Relaxed structures: Im-3m V(100) on Fm-3m VN(100)

1 cell of V(100) on 1 of VN(100), with [010] along [011]; the film is strained by −2.7% and −2.7% in the plane and +2.8% along its normal. The learned potential PET-MAD placed the film on the substrate, for up to three pairs of terminations. DFT then relaxed up to 6 Å on each side of the interface, with the rest of the substrate held and the rest of the film rigid, and the same atoms of each slab alone.

The interface (N6V14), relaxed in r2SCAN+rVV10:
20
Lattice="2.8987 0 0 0 2.8987 0 0 0 35.84" pbc="T T F"
N 0.005 0.003 6.617
V 1.45 1.45 6.865
V 0.002 2.895 8.667
N 1.453 1.447 8.778
N 0 0 10.813
V 1.449 1.449 10.813
V 0 2.889 12.792
N 1.449 1.443 12.885
N 0 2.896 14.907
V 1.449 1.45 14.991
V 0 2.893 16.911
N 1.449 1.446 16.99
V 1.449 1.443 18.88
V 2.897 2.89 20.339
V 1.447 1.438 21.85
V 2.896 2.885 23.381
V 1.446 1.433 24.894
V 2.893 2.881 26.455
V 1.444 1.428 27.98
V 2.889 2.874 29.378

The strained slab of Im-3m V(100) alone (V8), relaxed in r2SCAN+rVV10:
8
Lattice="2.8987 0 0 0 2.8987 0 0 0 24" pbc="T T F"
V 1.458 1.411 6.784
V 0.013 2.865 8.17
V 1.464 1.416 9.671
V 0.015 2.868 11.243
V 1.465 1.419 12.744
V 0.014 2.867 14.305
V 1.463 1.414 15.829
V 0.01 2.86 17.227
